Relaxed structures: P6/mmm YSi2(10-11) on P21/c Co2Al9(101)

6 cells of YSi2(10-11) on 2 of Co2Al9(101), with [10-1-2] along [10-1]; the film is strained by +2.4% and +1.9% in the plane and −1.4% along its normal. The learned potential PET-MAD placed the film on the substrate, for up to three pairs of terminations. DFT then relaxed up to 6 Å on each side of the interface, with the rest of the substrate held and the rest of the film rigid, and the same atoms of each slab alone.

The interface (90 Al, 20 Co, 60 Si and 30 Y atoms), relaxed in r2SCAN+rVV10:
200
Lattice="0 10.8744 0 -12.4311 0 0 0 0 38.4" pbc="T T F"
Al -7.584 1.324 7.28
Al -1.368 1.324 7.28
Al -6.281 9.788 7.577
Al -0.065 9.788 7.577
Al -8.436 4.663 7.715
Al -2.22 4.663 7.715
Al -9.964 2.507 7.892
Al -3.748 2.507 7.892
Al -6.95 7.218 7.972
Al -0.734 7.218 7.972
Al -9.7 10.711 8.188
Al -3.484 10.711 8.188
Al -10.98 5.437 8.279
Al -4.764 5.437 8.279
Al -10.427 8.107 8.417
Al -4.211 8.107 8.417
Co -11.76 0.978 8.515
Co -5.544 0.978 8.515
Al -6.241 3.159 8.823
Al -0.025 3.159 8.823
Co -6.906 5.305 9.409
Co -0.691 5.305 9.409
Al -8.11 9.018 9.598
Al -1.894 9.018 9.598
Al -7.503 0.925 9.95
Al -1.287 0.925 9.95
Al -9.019 6.371 9.918
Al -2.804 6.371 9.918
Al -11.719 9.982 10.203
Al -5.504 9.982 10.203
Al -8.603 3.607 10.26
Al -2.388 3.607 10.26
Al -10.693 1.842 10.528
Al -4.477 1.842 10.528
Al -12.158 7.277 10.585
Al -5.942 7.277 10.585
Al -11.249 4.595 10.867
Al -5.034 4.595 10.867
Co -10.033 8.317 10.917
Co -3.817 8.317 10.917
Al -9.331 10.497 11.446
Al -3.115 10.497 11.446
Co -8.6 1.802 11.878
Co -2.385 1.802 11.878
Al -7.398 5.446 11.916
Al -1.183 5.446 11.916
Al -6.454 2.812 12.248
Al -0.238 2.812 12.248
Al -8.012 8.251 12.266
Al -1.796 8.251 12.266
Al -10.029 6.459 12.529
Al -3.813 6.459 12.529
Al -6.921 0.148 12.606
Al -0.706 0.148 12.606
Al -9.553 3.782 12.931
Al -3.337 3.782 12.931
Al -11.118 9.218 12.89
Al -4.902 9.218 12.89
Al -10.544 1.171 13.213
Al -4.282 1.177 13.263
Co -11.702 4.82 13.264
Co -5.482 4.808 13.275
Al -6.195 6.995 13.783
Al -0.012 6.999 13.777
Co -6.94 9.16 14.199
Co -0.742 9.18 14.236
Al -1.914 1.932 14.344
Al -8.116 1.965 14.271
Al -9.101 10.199 14.534
Al -7.525 4.8 14.595
Al -1.314 4.788 14.616
Al -2.888 10.199 14.671
Al -11.751 2.986 14.883
Al -8.617 7.509 14.946
Al -2.44 7.526 14.949
Al -5.529 2.981 14.987
Al -6.016 0.293 15.113
Al -10.641 5.753 15.239
Al -12.222 0.269 15.326
Al -4.432 5.736 15.264
Co -10.046 1.325 15.588
Al -11.224 8.491 15.606
Al -5.044 8.564 15.681
Co -3.867 1.265 15.85
Al -9.318 3.554 16
Al -3.104 3.52 16.064
Co -8.577 5.716 16.59
Co -2.354 5.731 16.553
Al -7.439 9.305 16.602
Al -1.153 9.189 16.708
Al -8.165 1.334 17.007
Al -1.787 1.406 17.123
Al -6.446 6.695 17.136
Al -0.186 6.698 17.087
Al -10.037 10.308 17.201
Al -6.959 4.059 17.285
Al -0.688 4.124 17.361
Al -3.545 10.229 17.438
Al -11.077 2.179 17.466
Al -5.982 0.249 17.686
Al -3.431 7.541 17.686
Al -9.43 7.619 17.654
Al -4.292 4.968 17.826
Al -10.485 5.098 17.876
Al -4.591 2.342 18.039
Co -11.54 8.681 18.112
Co -5.584 8.763 18.235
Al -0.045 0.014 18.304
Co -6.912 2.224 18.741
Co -0.41 2.322 18.907
Si -7.876 9.181 19.217
Si -10.615 3.397 19.688
Si -2.042 3.66 19.738
Si -5.961 3.953 19.746
Si -4.058 9.282 19.827
Si -10.149 8.316 20.012
Si -0.079 9.083 20.087
Y -8.16 5.875 20.154
Y -10.32 0.44 20.333
Y -0.045 5.938 20.272
Si -8.27 2.809 20.423
Y -2.12 0.522 20.514
Y -4.069 6.03 20.511
Y -6.106 0.437 20.569
Si -6.145 8.276 20.611
Si -4.047 2.831 20.724
Si -2.129 8.187 20.698
Si -0.089 2.902 21.009
Si -10.284 6.946 22.062
Si -8.232 1.391 22.389
Si -6.267 6.762 22.464
Si -12.372 1.218 22.593
Si -4.156 1.397 22.58
Si -1.958 6.717 22.575
Y -10.28 3.634 22.878
Y -6.231 3.701 22.926
Y -8.222 9.063 22.88
Y -4.163 9.063 22.923
Y -2.065 3.678 22.994
Y -12.388 9.043 22.98
Si -8.393 5.993 23.209
Si -10.236 0.506 23.28
Si -12.205 6.011 23.26
Si -4.158 6.024 23.341
Si -6.225 0.6 23.398
Si -2.074 0.552 23.364
Si -12.383 4.442 25.079
Si -8.239 4.442 25.079
Si -4.096 4.442 25.079
Si -10.311 9.879 25.079
Si -6.168 9.879 25.079
Si -2.024 9.879 25.079
Y -12.383 1.33 25.51
Y -8.239 1.33 25.51
Y -4.096 1.33 25.51
Y -10.311 6.767 25.51
Y -6.168 6.767 25.51
Y -2.024 6.767 25.51
Si -10.311 3.655 25.94
Si -6.167 3.655 25.94
Si -2.024 3.655 25.94
Si -12.383 9.093 25.94
Si -8.239 9.093 25.94
Si -4.096 9.093 25.94
Si -10.308 2.029 27.665
Si -6.164 2.029 27.665
Si -2.02 2.029 27.665
Si -12.38 7.466 27.665
Si -8.236 7.466 27.665
Si -4.092 7.466 27.665
Y -12.381 4.377 28.083
Y -8.237 4.377 28.083
Y -4.093 4.377 28.083
Y -10.309 9.815 28.083
Y -6.165 9.815 28.083
Y -2.022 9.815 28.083
Si -12.382 1.21 28.501
Si -8.239 1.21 28.501
Si -4.095 1.21 28.501
Si -10.31 6.648 28.501
Si -6.167 6.648 28.501
Si -2.023 6.648 28.501
Si -10.309 5.259 30.444
Si -6.165 5.259 30.444
Si -2.022 5.259 30.444
Si -12.381 10.697 30.444
Si -8.237 10.697 30.444
Si -4.093 10.697 30.444
Y -10.321 2.127 30.551
Y -6.177 2.127 30.551
Y -2.033 2.127 30.551
Y -12.393 7.565 30.551
Y -8.249 7.565 30.551
Y -4.105 7.565 30.551
Si -12.382 4.322 31.202
Si -8.238 4.322 31.202
Si -4.095 4.322 31.202
Si -10.31 9.76 31.202
Si -6.167 9.76 31.202
Si -2.023 9.76 31.202

The strained slab of P6/mmm YSi2(10-11) alone (60 Si and 30 Y atoms), relaxed in r2SCAN+rVV10:
90
Lattice="0 10.8744 0 -12.4311 0 0 0 0 25.6" pbc="T T F"
Si -10.317 3.624 7.111
Si -6.173 3.624 7.111
Si -2.03 3.624 7.111
Si -12.389 9.061 7.111
Si -8.245 9.06 7.111
Si -4.102 9.061 7.111
Y -10.317 0.369 7.748
Y -6.173 0.369 7.748
Y -2.03 0.369 7.748
Y -12.389 5.807 7.748
Y -8.245 5.807 7.748
Y -4.101 5.807 7.748
Si -12.389 2.615 7.803
Si -8.245 2.615 7.803
Si -4.102 2.615 7.803
Si -10.317 8.052 7.803
Si -6.174 8.052 7.803
Si -2.03 8.052 7.803
Si -12.388 1.294 9.812
Si -8.245 1.294 9.811
Si -4.101 1.294 9.811
Si -10.316 6.731 9.812
Si -6.173 6.731 9.812
Si -2.029 6.731 9.812
Y -10.316 3.555 10.232
Y -6.172 3.555 10.232
Y -2.028 3.555 10.232
Y -12.388 8.992 10.232
Y -8.244 8.992 10.232
Y -4.1 8.992 10.232
Si -10.317 0.428 10.591
Si -6.173 0.428 10.591
Si -2.029 0.428 10.591
Si -12.389 5.865 10.591
Si -8.245 5.865 10.591
Si -4.101 5.865 10.591
Si -12.384 4.342 12.373
Si -8.241 4.342 12.373
Si -4.097 4.342 12.373
Si -10.313 9.779 12.373
Si -6.169 9.779 12.373
Si -2.025 9.779 12.373
Y -12.385 1.23 12.804
Y -8.241 1.23 12.804
Y -4.097 1.23 12.804
Y -10.313 6.668 12.804
Y -6.169 6.668 12.804
Y -2.025 6.668 12.804
Si -10.313 3.556 13.234
Si -6.169 3.556 13.234
Si -2.025 3.556 13.234
Si -12.384 8.993 13.234
Si -8.241 8.993 13.234
Si -4.097 8.993 13.234
Si -10.309 1.929 14.958
Si -6.165 1.929 14.958
Si -2.022 1.929 14.958
Si -12.381 7.366 14.958
Si -8.237 7.366 14.958
Si -4.094 7.366 14.958
Y -12.382 4.278 15.377
Y -8.239 4.278 15.377
Y -4.095 4.278 15.377
Y -10.31 9.715 15.377
Y -6.167 9.715 15.377
Y -2.023 9.715 15.377
Si -12.384 1.111 15.795
Si -8.24 1.111 15.795
Si -4.096 1.111 15.795
Si -10.312 6.548 15.795
Si -6.168 6.548 15.795
Si -2.025 6.548 15.795
Si -10.31 5.16 17.738
Si -6.167 5.16 17.738
Si -2.023 5.16 17.738
Si -12.382 10.597 17.738
Si -8.239 10.597 17.738
Si -4.095 10.597 17.738
Y -10.322 2.028 17.845
Y -6.179 2.028 17.845
Y -2.035 2.028 17.845
Y -12.394 7.465 17.845
Y -8.25 7.465 17.845
Y -4.107 7.465 17.845
Si -12.384 4.223 18.496
Si -8.24 4.223 18.496
Si -4.096 4.223 18.496
Si -10.312 9.66 18.496
Si -6.168 9.66 18.496
Si -2.024 9.66 18.496

The interface (90 Al, 20 Co, 60 Si and 30 Y atoms), relaxed in r2SCAN+rVV10:
200
Lattice="0 10.8744 0 -12.4311 0 0 0 0 38.4" pbc="T T F"
Al -9.249 6.687 7.091
Al -3.034 6.687 7.091
Co -8.516 8.801 7.727
Co -2.301 8.801 7.727
Al -7.58 1.515 7.778
Al -1.365 1.515 7.778
Al -6.464 9.898 8.038
Al -0.249 9.898 8.038
Al -8.249 4.458 8.106
Al -2.034 4.458 8.106
Al -10.027 2.504 8.379
Al -3.811 2.504 8.379
Al -6.899 7.193 8.39
Al -0.683 7.193 8.39
Al -9.709 10.743 8.435
Al -3.493 10.743 8.435
Al -10.994 5.347 8.693
Al -4.778 5.347 8.693
Al -10.499 8.16 8.901
Al -4.284 8.16 8.901
Co -11.763 0.966 9.003
Co -5.547 0.966 9.003
Al -12.407 3.145 9.445
Al -6.192 3.145 9.445
Co -6.909 5.295 9.921
Co -0.693 5.295 9.921
Al -8.152 9.018 10.038
Al -1.937 9.018 10.038
Al -9.038 6.347 10.336
Al -2.822 6.347 10.336
Al -7.507 0.929 10.432
Al -1.291 0.929 10.432
Al -8.618 3.621 10.737
Al -2.403 3.621 10.737
Al -11.715 9.979 10.659
Al -5.5 9.979 10.659
Al -10.672 1.819 11.017
Al -4.456 1.819 11.017
Al -12.176 7.292 11.031
Al -5.961 7.292 11.031
Al -11.225 4.643 11.352
Al -5.009 4.643 11.352
Co -10.038 8.3 11.395
Co -3.823 8.3 11.395
Al -9.329 10.492 11.892
Al -3.114 10.492 11.892
Co -8.6 1.807 12.357
Co -2.385 1.807 12.357
Al -7.401 5.457 12.388
Al -1.186 5.457 12.388
Al -6.445 2.825 12.68
Al -0.23 2.825 12.68
Al -8.01 8.263 12.721
Al -1.795 8.263 12.721
Al -10.029 6.459 13.004
Al -3.813 6.459 13.004
Al -6.921 0.148 13.082
Al -0.706 0.148 13.082
Al -9.529 3.8 13.442
Al -3.343 3.778 13.421
Al -11.119 9.216 13.364
Al -4.903 9.202 13.392
Al -10.502 1.16 13.704
Al -4.299 1.162 13.708
Co -11.69 4.807 13.756
Co -5.505 4.813 13.778
Al -12.422 6.991 14.239
Al -6.242 7.01 14.206
Co -0.737 9.182 14.636
Al -1.883 1.912 14.751
Al -8.095 1.996 14.773
Co -6.934 9.189 14.751
Al -1.317 4.758 15.049
Al -9.056 10.21 15.125
Al -2.906 10.183 15.057
Al -7.575 4.84 15.163
Al -11.691 3.002 15.379
Al -5.502 2.993 15.368
Al -2.457 7.488 15.402
Al -5.986 0.295 15.722
Al -10.57 5.744 15.717
Al -4.429 5.708 15.699
Al -8.504 7.58 15.665
Al -12.181 0.317 15.761
Al -11.205 8.531 16.042
Co -10.023 1.326 16.083
Co -3.839 1.282 16.137
Al -5.111 8.498 16.172
Al -3.02 3.39 16.538
Al -9.276 3.476 16.666
Al -1.2 9.313 16.939
Co -2.4 5.585 17.018
Co -8.658 5.702 17.206
Al -0.283 6.729 17.378
Al -8.013 1.287 17.512
Al -7.317 9.481 17.481
Al -1.726 1.151 17.561
Al -3.839 10.328 17.72
Al -10.138 10.401 17.738
Al -0.704 4.103 17.76
Al -6.431 6.637 17.775
Al -5.262 1.96 17.924
Al -11.298 2.062 17.965
Al -3.522 7.301 18.03
Al -4.413 4.738 18.223
Al -9.607 7.69 18.208
Al -7.186 4.095 18.259
Al -10.66 4.937 18.409
Co -11.835 8.792 18.381
Co -5.279 8.73 18.752
Si -1.151 9.881 19.287
Si -9.271 2.699 19.669
Si -0.777 2.662 19.806
Si -7.113 8.155 19.924
Si -4.844 3.093 20.124
Si -3.019 8.505 20.146
Si -11.104 8.121 20.307
Y -0.766 5.965 20.405
Y -7.084 0.501 20.48
Y -11.218 0.43 20.589
Y -2.964 0.745 20.621
Y -8.911 5.928 20.63
Y -4.967 6.152 20.737
Si -7.155 3.534 20.802
Si -11.148 3.676 20.839
Si -2.699 3.727 20.931
Si -9.046 9.098 20.92
Si -5.121 9.112 21.032
Si -0.823 10.417 22.505
Si -11.106 5.131 22.676
Si -6.993 5.083 22.665
Si -2.868 5.229 22.716
Si -9.157 10.652 22.697
Si -4.937 10.758 22.691
Y -9.113 2.827 23.078
Y -0.768 2.868 23.133
Y -7.046 8.299 23.132
Y -4.902 2.91 23.159
Y -11.1 8.258 23.157
Y -2.945 8.324 23.164
Si -0.757 6.003 23.43
Si -11.274 0.474 23.509
Si -7.061 0.508 23.479
Si -2.766 0.497 23.511
Si -9.044 5.9 23.543
Si -4.966 5.917 23.583
Si -11.135 2.048 25.271
Si -6.991 2.048 25.271
Si -2.847 2.048 25.271
Si -9.063 7.485 25.271
Si -4.919 7.485 25.271
Si -0.776 7.485 25.271
Y -11.135 5.16 25.701
Y -6.991 5.16 25.701
Y -2.848 5.16 25.701
Y -9.063 10.597 25.701
Y -4.919 10.597 25.701
Y -0.776 10.597 25.701
Si -9.063 2.834 26.132
Si -4.919 2.834 26.132
Si -0.776 2.834 26.132
Si -11.135 8.271 26.132
Si -6.991 8.271 26.132
Si -2.847 8.271 26.132
Si -9.059 4.461 27.856
Si -4.916 4.461 27.856
Si -0.772 4.461 27.856
Si -11.131 9.899 27.856
Si -6.988 9.899 27.856
Si -2.844 9.899 27.856
Y -11.133 2.112 28.274
Y -6.989 2.112 28.274
Y -2.845 2.112 28.274
Y -9.061 7.55 28.274
Y -4.917 7.55 28.274
Y -0.773 7.55 28.274
Si -11.134 5.279 28.692
Si -6.99 5.279 28.692
Si -2.847 5.279 28.692
Si -9.062 10.716 28.692
Si -4.918 10.716 28.692
Si -0.775 10.716 28.692
Si -9.061 1.23 30.635
Si -4.917 1.23 30.635
Si -0.773 1.23 30.635
Si -11.133 6.668 30.635
Si -6.989 6.668 30.635
Si -2.845 6.668 30.635
Y -9.072 4.362 30.743
Y -4.929 4.362 30.743
Y -0.785 4.362 30.743
Y -11.144 9.8 30.743
Y -7.001 9.8 30.743
Y -2.857 9.8 30.743
Si -11.134 2.167 31.394
Si -6.99 2.167 31.394
Si -2.847 2.167 31.394
Si -9.062 7.604 31.394
Si -4.918 7.604 31.394
Si -0.775 7.604 31.394

The interface (90 Al, 20 Co, 60 Si and 30 Y atoms), relaxed in r2SCAN+rVV10:
200
Lattice="0 10.8744 0 -12.4311 0 0 0 0 38.4" pbc="T T F"
Co -8.288 9.183 7.341
Co -2.072 9.183 7.341
Al -7.622 0.814 7.408
Al -1.407 0.814 7.408
Al -12.252 9.65 7.609
Al -6.036 9.65 7.609
Al -8.586 4.721 7.815
Al -2.37 4.721 7.815
Al -7.154 7.177 7.906
Al -0.938 7.177 7.906
Al -9.912 2.448 8.017
Al -3.696 2.448 8.017
Al -11.094 5.455 8.33
Al -4.878 5.455 8.33
Al -10.181 7.995 8.307
Al -3.965 7.995 8.307
Al -9.813 10.661 8.3
Al -3.597 10.661 8.3
Co -11.766 0.958 8.63
Co -5.551 0.958 8.63
Al -6.319 3.128 8.719
Al -0.103 3.128 8.719
Co -6.957 5.282 9.436
Co -0.741 5.282 9.436
Al -8.033 9.057 9.646
Al -1.817 9.057 9.646
Al -7.407 0.991 10.117
Al -1.191 0.991 10.117
Al -9.057 6.321 10.054
Al -2.841 6.321 10.054
Al -8.595 3.596 10.342
Al -2.379 3.596 10.342
Al -11.7 9.958 10.296
Al -5.484 9.958 10.296
Al -12.137 7.285 10.498
Al -5.922 7.285 10.498
Al -10.717 1.868 10.611
Al -4.501 1.868 10.611
Al -11.276 4.578 10.909
Al -5.06 4.578 10.909
Co -10.003 8.313 10.959
Co -3.787 8.313 10.959
Al -9.321 10.508 11.473
Al -3.106 10.508 11.473
Co -8.605 1.813 11.966
Co -2.39 1.813 11.966
Al -7.372 5.47 11.975
Al -1.157 5.47 11.975
Al -6.459 2.819 12.338
Al -0.243 2.819 12.338
Al -7.999 8.249 12.311
Al -1.784 8.249 12.311
Al -10.029 6.459 12.598
Al -3.813 6.459 12.598
Al -6.921 0.148 12.675
Al -0.706 0.148 12.675
Al -9.582 3.78 12.985
Al -3.331 3.803 13.022
Al -11.118 9.218 12.959
Al -4.902 9.218 12.959
Al -10.522 1.168 13.309
Al -4.298 1.167 13.328
Co -5.459 4.815 13.332
Co -11.732 4.811 13.373
Al -0.019 6.99 13.818
Al -6.195 6.984 13.865
Al -8.084 1.915 14.345
Co -6.932 9.205 14.255
Co -0.734 9.161 14.3
Al -1.935 2.002 14.408
Al -7.512 4.748 14.53
Al -9.099 10.199 14.632
Al -2.868 10.199 14.69
Al -1.401 4.799 14.754
Al -8.688 7.524 14.887
Al -11.792 2.946 15.034
Al -5.45 3.022 15.015
Al -2.36 7.519 15.184
Al -12.144 0.236 15.353
Al -5.957 0.316 15.357
Al -10.783 5.712 15.412
Al -4.39 5.661 15.389
Al -5.023 8.529 15.647
Co -10.007 1.317 15.738
Al -11.246 8.475 15.688
Co -3.828 1.324 15.835
Al -9.316 3.541 15.912
Co -8.604 5.69 16.373
Al -2.989 3.449 16.497
Al -7.433 9.304 16.665
Al -6.548 6.697 16.874
Al -1.113 9.306 16.876
Al -1.762 1.059 16.962
Co -2.398 5.68 16.986
Al -7.975 1.427 17.131
Al -6.97 4.123 17.183
Al -0.417 4.189 17.327
Al -0.215 6.768 17.337
Al -9.903 10.296 17.294
Al -3.939 10.366 17.447
Al -9.366 7.557 17.574
Al -5.084 2.221 17.715
Al -3.41 7.781 17.695
Al -10.74 2.24 17.787
Al -10.065 4.998 18.032
Co -5.624 8.582 18.023
Al -4.559 5.049 18.112
Co -11.455 8.63 18.126
Al -6.345 10.755 18.561
Al -12.182 10.851 18.565
Si -0.658 2.246 18.867
Si -2.322 6.307 19.337
Si -6.323 6.936 19.49
Si -10.973 6.909 19.606
Si -8.978 1.321 19.679
Si -4.446 1.168 19.984
Si -2.064 0.534 20.204
Si -8.623 6.118 20.185
Y -6.667 3.644 20.287
Y -8.822 9.17 20.262
Y -2.688 3.539 20.359
Y -10.972 3.641 20.447
Y -0.601 8.843 20.478
Y -4.479 9.076 20.459
Si -4.46 5.981 20.653
Si -11.001 0.58 20.777
Si -6.817 0.657 20.823
Si -0.51 5.935 20.797
Si -8.781 4.684 22.204
Si -4.758 4.455 22.442
Si -6.674 9.829 22.446
Si -2.556 10.016 22.373
Si -0.503 4.341 22.514
Si -10.887 9.817 22.452
Y -6.698 6.801 22.848
Y -0.521 1.339 22.929
Y -8.857 1.369 22.867
Y -4.733 1.353 22.932
Y -10.853 6.79 22.862
Y -2.567 6.717 22.962
Si -6.869 3.736 23.251
Si -2.664 3.67 23.253
Si -10.733 3.765 23.314
Si -8.785 9.138 23.258
Si -4.583 9.155 23.329
Si -0.562 9.16 23.34
Si -10.887 2.144 25.032
Si -6.743 2.144 25.032
Si -2.599 2.144 25.032
Si -8.815 7.581 25.032
Si -4.671 7.581 25.032
Si -0.527 7.581 25.032
Y -8.815 4.469 25.462
Y -4.671 4.469 25.462
Y -0.528 4.469 25.462
Y -10.887 9.906 25.462
Y -6.743 9.906 25.462
Y -2.6 9.906 25.462
Si -8.815 1.357 25.893
Si -4.671 1.357 25.893
Si -0.527 1.357 25.893
Si -10.887 6.795 25.893
Si -6.743 6.795 25.893
Si -2.599 6.795 25.893
Si -10.883 5.168 27.617
Si -6.74 5.168 27.617
Si -2.596 5.168 27.617
Si -8.812 10.605 27.617
Si -4.668 10.605 27.617
Si -0.524 10.605 27.617
Y -10.885 2.079 28.035
Y -6.741 2.079 28.035
Y -2.597 2.079 28.035
Y -8.813 7.517 28.035
Y -4.669 7.517 28.035
Y -0.525 7.517 28.035
Si -8.814 4.35 28.453
Si -4.67 4.35 28.453
Si -0.527 4.35 28.453
Si -10.886 9.787 28.453
Si -6.742 9.787 28.453
Si -2.599 9.787 28.453
Si -8.813 2.961 30.396
Si -4.669 2.961 30.396
Si -0.525 2.961 30.396
Si -10.885 8.399 30.396
Si -6.741 8.399 30.396
Si -2.597 8.399 30.396
Y -10.896 5.267 30.504
Y -6.753 5.267 30.504
Y -2.609 5.267 30.504
Y -8.825 10.704 30.504
Y -4.681 10.704 30.504
Y -0.537 10.704 30.504
Si -10.886 2.024 31.155
Si -6.742 2.024 31.155
Si -2.599 2.024 31.155
Si -8.814 7.462 31.155
Si -4.67 7.462 31.155
Si -0.527 7.462 31.155
